Relaxed structures from a DFT study of these cases:
- bulk tetragonal (P4mm) BaTiO3; at -3% biaxial strain in its (001) plane
- bulk fcc Pt; stress-free
- a shorted capacitor of tetragonal (P4mm) BaTiO3 (001) between Pt(001) electrodes; 17 cation planes thick, ending in BaO, at -3% biaxial strain, fcc Pt strained to fit the film, single domain

They can include metastable forms, forms that only their symmetry keeps from distorting, and reference structures, such as a clean host or a free molecule. Many lattices were held, and may come from another functional. Learned potentials proposed many of the starting structures, and made any amorphous part.

The film's bulk crystal (BaTiO3), relaxed in r2SCAN+rVV10 with the lattice of its (001) plane held:
{"group": "P4mm", "cell": {"a": 3.846, "c": 4.276}, "sites": [["Ba", "1a", 0, 0, 0.0118], ["O", "1b", 0.5, 0.5, 0.9546], ["O", "2c", 0, 0.5, 0.4761], ["Ti", "1b", 0.5, 0.5, 0.5315]]}

A periodic stack of film and electrode (9 Ba, 25 O, 10 Pt and 8 Ti atoms), relaxed in r2SCAN+rVV10 with its third lattice vector free:
52
Lattice="3.8463 0 0 0 3.8463 0 0 0 48.4745" pbc="T T T"
O 1.923 0 1.945
O 0 1.923 1.945
Ti 1.923 1.923 2.207
O 1.923 1.923 4.002
Ba 0 0 4.255
O 1.923 0 6.235
O 0 1.923 6.235
Ti 1.923 1.923 6.484
O 1.923 1.923 8.287
Ba 0 0 8.55
O 1.923 0 10.527
O 0 1.923 10.527
Ti 1.923 1.923 10.775
O 1.923 1.923 12.579
Ba 0 0 12.843
O 1.923 0 14.82
O 0 1.923 14.82
Ti 1.923 1.923 15.069
O 1.923 1.923 16.873
Ba 0 0 17.136
O 1.923 0 19.114
O 0 1.923 19.114
Ti 1.923 1.923 19.362
O 1.923 1.923 21.165
Ba 0 0 21.431
O 1.923 0 23.411
O 0 1.923 23.411
Ti 1.923 1.923 23.66
O 1.923 1.923 25.464
Ba 0 0 25.728
O 1.923 0 27.706
O 0 1.923 27.706
Ti 1.923 1.923 27.954
O 1.923 1.923 29.758
Ba 0 0 30.031
O 1.923 0 32.016
O 0 1.923 32.016
Ti 1.923 1.923 32.252
O 1.923 1.923 34.043
Ba 0 0 34.387
Pt 0 0 37.49
Pt 1.923 1.923 37.46
Pt 1.923 0 39.48
Pt 0 1.923 39.48
Pt 1.923 1.923 41.487
Pt 0 0 41.55
Pt 1.923 0 43.558
Pt 0 1.923 43.558
Pt 0 0 45.415
Pt 1.923 1.923 45.843
O 1.923 1.923 47.885
Ba 0 0 48.409
